Relaxed structures from a DFT study of the (211) twin boundary in θ-CuAl2

They can include metastable forms and reference structures, such as a clean host or a free molecule. Learned potentials proposed many of the starting structures, and made any amorphous part.

One form of the boundary (48 Al and 24 Cu atoms), relaxed in r2SCAN:
72
Lattice="7.6847 0 0 0.8445 4.8015 0 0 0 28.1067" pbc="T T T"
Cu 6.13 1.352 0.552
Al 2.28 3.132 0.781
Al 3.782 0.492 1.116
Al 6.958 3.678 1.17
Al 0.791 1 1.52
Cu 4.62 2.826 1.721
Cu 3.129 4.265 2.931
Al 6.115 1.302 3.087
Al 0.789 3.39 3.367
Al 3.159 1.792 3.575
Al 5.458 3.996 3.852
Cu 0.778 0.91 4.074
Cu 6.942 2.461 5.135
Al 3.101 4.131 5.515
Al 7.819 4.718 5.797
Al 4.706 1.721 5.851
Al 1.508 1.979 6.15
Cu 5.442 4.094 6.416
Cu 7.065 2.725 7.583
Al 3.229 0.753 7.891
Al 1.705 3.622 8.189
Al 6.148 0.371 8.365
Al 4.729 2.925 8.572
Cu 0.898 1.256 8.691
Cu 3.206 4.511 9.928
Al 7.075 2.754 10.133
Al 4.685 0.58 10.551
Al 2.378 2.191 10.579
Al 0.054 0.097 10.882
Cu 4.729 3.051 11.112
Cu 6.244 1.598 12.279
Al 3.238 4.589 12.484
Al 0.897 2.445 12.806
Al 6.228 4.063 12.931
Al 3.889 1.904 13.227
Cu 0.052 0.118 13.437
Cu 2.399 3.449 14.605
Al 6.249 1.67 14.834
Al 1.571 1.123 15.223
Al 4.747 4.309 15.169
Al 7.738 3.802 15.573
Cu 3.909 1.975 15.775
Cu 5.4 0.536 16.985
Al 2.414 3.499 17.141
Al 7.74 1.412 17.421
Al 5.37 3.009 17.628
Al 3.071 0.806 17.905
Cu 7.751 3.892 18.127
Cu 1.587 2.341 19.188
Al 5.429 0.671 19.568
Al 0.71 0.084 19.85
Al 3.823 3.08 19.905
Al 7.022 2.823 20.204
Cu 3.087 0.707 20.47
Cu 1.464 2.077 21.637
Al 5.3 4.048 21.944
Al 6.825 1.18 22.242
Al 2.381 4.43 22.418
Al 3.8 1.877 22.626
Cu 7.631 3.546 22.745
Cu 5.323 0.29 23.982
Al 1.454 2.047 24.186
Al 6.151 2.61 24.633
Al 3.844 4.222 24.604
Al 8.475 4.704 24.936
Cu 3.8 1.751 25.165
Cu 2.285 3.203 26.333
Al 5.292 0.213 26.537
Al 7.632 2.357 26.86
Al 2.301 0.739 26.984
Al 4.64 2.897 27.28
Cu 8.478 4.683 27.491

One form of the boundary (40 Al and 20 Cu atoms), relaxed in r2SCAN:
60
Lattice="7.6847 0 0 0.8445 4.8015 0 0 0 23.4087" pbc="T T T"
Cu 6.133 1.349 0.017
Cu 4.656 2.784 1.234
Al 8.479 4.621 1.395
Al 2.31 1.914 1.708
Al 4.659 0.309 1.845
Al 6.992 2.518 2.164
Cu 3.133 4.202 2.402
Cu 0.795 0.98 3.439
Al 4.647 2.653 3.823
Al 6.194 0.174 4.085
Al 1.694 3.251 4.26
Al 3.138 0.48 4.42
Cu 6.983 2.545 4.757
Al 0.796 0.936 5.826
Al 5.651 4.034 6.211
Al 3.261 2.123 6.495
Cu 1.022 3.348 6.791
Al 6.152 1.428 6.929
Cu 3.31 4.577 7.021
Cu 4.737 3.038 8.269
Al 0.889 1.25 8.48
Al 7.133 3.887 8.741
Al 3.908 0.701 8.906
Al 2.405 3.414 9.16
Cu 6.23 1.575 9.443
Cu 0.048 0.114 10.576
Al 4.749 3.145 10.806
Al 2.39 0.988 11.109
Al 7.725 2.602 11.211
Al 5.379 0.469 11.552
Cu 2.397 3.453 11.721
Cu 3.873 2.018 12.938
Al 0.051 0.181 13.1
Al 6.219 2.888 13.412
Al 3.87 4.493 13.55
Al 1.537 2.283 13.868
Cu 5.396 0.599 14.106
Cu 7.734 3.822 15.143
Al 3.882 2.148 15.527
Al 2.335 4.627 15.789
Al 6.835 1.55 15.964
Al 5.391 4.321 16.124
Cu 1.546 2.257 16.461
Al 7.733 3.866 17.53
Al 2.878 0.767 17.915
Al 5.268 2.678 18.2
Cu 7.507 1.453 18.495
Al 2.377 3.374 18.633
Cu 5.219 0.225 18.725
Cu 3.792 1.764 19.973
Al 7.641 3.551 20.184
Al 1.396 0.914 20.445
Al 4.621 4.1 20.61
Al 6.125 1.388 20.864
Cu 2.299 3.227 21.147
Cu 8.481 4.688 22.28
Al 3.781 1.657 22.511
Al 6.139 3.813 22.813
Al 0.805 2.199 22.915
Al 3.151 4.332 23.257

The boundary's supercell (96 Al and 48 Cu atoms), relaxed in r2SCAN:
144
Lattice="6.8402 -4.8015 0 1.689 9.603 0 0 0 28.1067" pbc="T T T"
Cu 5.286 -3.447 0.553
Cu 6.131 1.355 0.553
Al 2.281 3.134 0.782
Al 3.126 7.935 0.782
Al 3.782 0.497 1.117
Al 4.626 5.298 1.117
Al 6.12 -1.118 1.174
Al 6.965 3.683 1.175
Al 0.794 0.997 1.521
Al 1.638 5.798 1.521
Cu 3.778 -1.971 1.718
Cu 4.622 2.83 1.718
Cu 2.29 -0.534 2.932
Cu 3.135 4.268 2.932
Al 5.277 -3.494 3.083
Al 6.122 1.308 3.083
Al 0.791 3.398 3.37
Al 1.636 8.199 3.371
Al 3.168 1.795 3.571
Al 4.012 6.596 3.571
Al 4.625 -0.805 3.849
Al 5.47 3.997 3.849
Cu 0.785 0.915 4.071
Cu 1.63 5.716 4.071
Cu 6.105 -2.338 5.133
Cu 6.95 2.464 5.134
Al 2.264 -0.672 5.512
Al 3.109 4.129 5.511
Al 6.993 -0.085 5.8
Al 4.713 1.723 5.843
Al 7.837 4.717 5.8
Al 5.556 6.525 5.844
Al 1.516 1.977 6.146
Al 2.361 6.778 6.146
Cu 4.609 -0.705 6.412
Cu 5.453 4.097 6.412
Cu 6.231 -2.072 7.583
Cu 7.075 2.731 7.584
Al 3.236 0.753 7.885
Al 4.081 5.554 7.885
Al 1.723 3.623 8.179
Al 2.567 8.426 8.178
Al 6.152 0.378 8.357
Al 6.996 5.18 8.359
Al 3.894 -1.872 8.57
Al 4.738 2.929 8.57
Cu 0.904 1.258 8.689
Cu 1.748 6.059 8.688
Cu 2.369 -0.284 9.928
Cu 3.213 4.518 9.928
Al 6.239 -2.048 10.133
Al 7.083 2.754 10.133
Al 4.699 0.582 10.544
Al 5.543 5.384 10.545
Al 2.381 2.197 10.581
Al 3.225 6.999 10.58
Al 0.058 0.099 10.884
Al 0.902 4.9 10.883
Cu 3.889 -1.749 11.108
Cu 4.733 3.053 11.107
Cu 5.402 -3.202 12.278
Cu 6.247 1.6 12.278
Al 2.393 -0.218 12.484
Al 3.238 4.584 12.484
Al 0.9 2.44 12.809
Al 1.745 7.242 12.809
Al 5.381 -0.737 12.93
Al 6.225 4.064 12.93
Al 3.892 1.907 13.222
Al 4.736 6.708 13.222
Cu 0.05 0.116 13.437
Cu 0.895 4.917 13.437
Cu 2.398 3.447 14.606
Cu 3.243 8.248 14.606
Al 5.404 -3.133 14.835
Al 6.248 1.668 14.835
Al 3.903 -0.496 15.17
Al 1.564 1.119 15.228
Al 4.748 4.305 15.17
Al 2.409 5.92 15.227
Al 6.891 -0.996 15.574
Al 7.736 3.805 15.574
Cu 3.907 1.971 15.771
Cu 4.751 6.773 15.771
Cu 5.394 0.534 16.985
Cu 6.239 5.335 16.985
Al 2.407 3.494 17.137
Al 3.252 8.296 17.137
Al 6.894 -3.398 17.424
Al 7.739 1.404 17.423
Al 4.517 -1.795 17.625
Al 5.362 3.006 17.624
Al 3.059 0.805 17.902
Al 3.904 5.606 17.902
Cu 6.9 -0.915 18.125
Cu 7.745 3.886 18.124
Cu 1.579 2.338 19.187
Cu 2.424 7.14 19.187
Al 5.42 0.673 19.564
Al 6.266 5.474 19.565
Al 2.973 -1.723 19.897
Al 0.692 0.084 19.853
Al 3.816 3.079 19.896
Al 1.536 4.887 19.853
Al 6.168 -1.976 20.199
Al 7.013 2.825 20.199
Cu 3.076 0.705 20.465
Cu 3.921 5.506 20.465
Cu 1.454 2.071 21.637
Cu 2.298 6.873 21.636
Al 4.449 -0.753 21.938
Al 5.293 4.048 21.938
Al 5.963 -3.624 22.232
Al 6.806 1.178 22.232
Al 1.533 -0.378 22.412
Al 2.377 4.424 22.411
Al 3.791 1.872 22.623
Al 4.635 6.673 22.623
Cu 6.781 -1.258 22.742
Cu 7.625 3.544 22.742
Cu 5.316 0.284 23.981
Cu 6.16 5.086 23.981
Al 1.446 2.048 24.186
Al 2.291 6.85 24.186
Al 5.304 -2.198 24.633
Al 2.987 -0.582 24.598
Al 6.148 2.604 24.634
Al 3.831 4.22 24.597
Al 7.627 -0.098 24.936
Al 8.471 4.703 24.937
Cu 3.796 1.749 25.161
Cu 4.641 6.55 25.161
Cu 2.282 3.202 26.331
Cu 3.127 8.003 26.331
Al 5.292 0.218 26.537
Al 6.136 5.019 26.537
Al 6.784 -2.44 26.863
Al 7.629 2.361 26.863
Al 2.304 0.737 26.983
Al 3.148 5.538 26.983
Al 3.794 -1.907 27.275
Al 4.637 2.894 27.275
Cu 7.634 -0.116 27.49
Cu 8.479 4.686 27.49

The cleaved cell (48 Al and 24 Cu atoms), relaxed in r2SCAN:
72
Lattice="7.6847 0 0 0.8445 4.8015 0 0 0 41.1067" pbc="T T F"
Cu 7.115 2.829 7.233
Al 3.358 1.132 7.634
Al 6.205 0.474 7.743
Al 1.71 3.533 7.798
Al 4.891 3.29 7.982
Cu 0.91 1.22 8.219
Cu 3.229 4.545 9.468
Al 7.109 2.723 9.718
Al 4.753 0.571 10.054
Al 2.387 2.2 10.179
Al 0.063 0.082 10.404
Cu 4.753 3.056 10.587
Cu 6.228 1.586 11.816
Al 3.249 4.568 12.017
Al 0.875 2.432 12.338
Al 6.223 4.056 12.432
Al 3.895 1.904 12.732
Cu 0.046 0.101 12.959
Cu 2.391 3.427 14.12
Al 6.236 1.649 14.35
Al 1.565 1.105 14.736
Al 4.732 4.291 14.674
Al 7.731 3.78 15.082
Cu 3.904 1.958 15.29
Cu 5.388 0.513 16.486
Al 2.405 3.472 16.649
Al 7.721 1.394 16.927
Al 5.362 2.988 17.14
Al 3.059 0.782 17.409
Cu 7.74 3.873 17.63
Cu 1.571 2.317 18.688
Al 5.417 0.649 19.071
Al 0.703 0.057 19.344
Al 3.805 3.059 19.399
Al 7.01 2.799 19.699
Cu 3.075 0.682 19.959
Cu 1.445 2.041 21.135
Al 5.276 4.013 21.441
Al 6.808 1.135 21.722
Al 2.356 4.396 21.91
Al 3.778 1.839 22.115
Cu 7.607 3.505 22.237
Cu 5.303 0.253 23.467
Al 1.432 2.005 23.674
Al 6.125 2.571 24.117
Al 3.824 4.184 24.086
Al 8.455 4.664 24.418
Cu 3.779 1.71 24.651
Cu 2.267 3.17 25.809
Al 5.268 0.171 26.019
Al 7.615 2.319 26.343
Al 2.272 0.706 26.462
Al 4.61 2.85 26.757
Cu 8.45 4.644 26.968
Cu 6.112 1.313 28.14
Al 2.271 3.122 28.37
Al 3.76 0.47 28.687
Al 6.939 3.643 28.762
Al 0.78 0.98 29.086
Cu 4.604 2.8 29.288
Cu 3.127 4.272 30.521
Al 6.123 1.295 30.7
Al 0.763 3.415 30.928
Al 3.136 1.786 31.056
Al 5.483 3.932 31.388
Cu 0.76 0.958 31.639
Cu 6.971 2.433 32.89
Al 3.267 4.498 33.123
Al 7.777 4.745 33.317
Al 4.579 1.69 33.37
Al 1.734 2.343 33.478
Cu 5.494 4.044 33.874
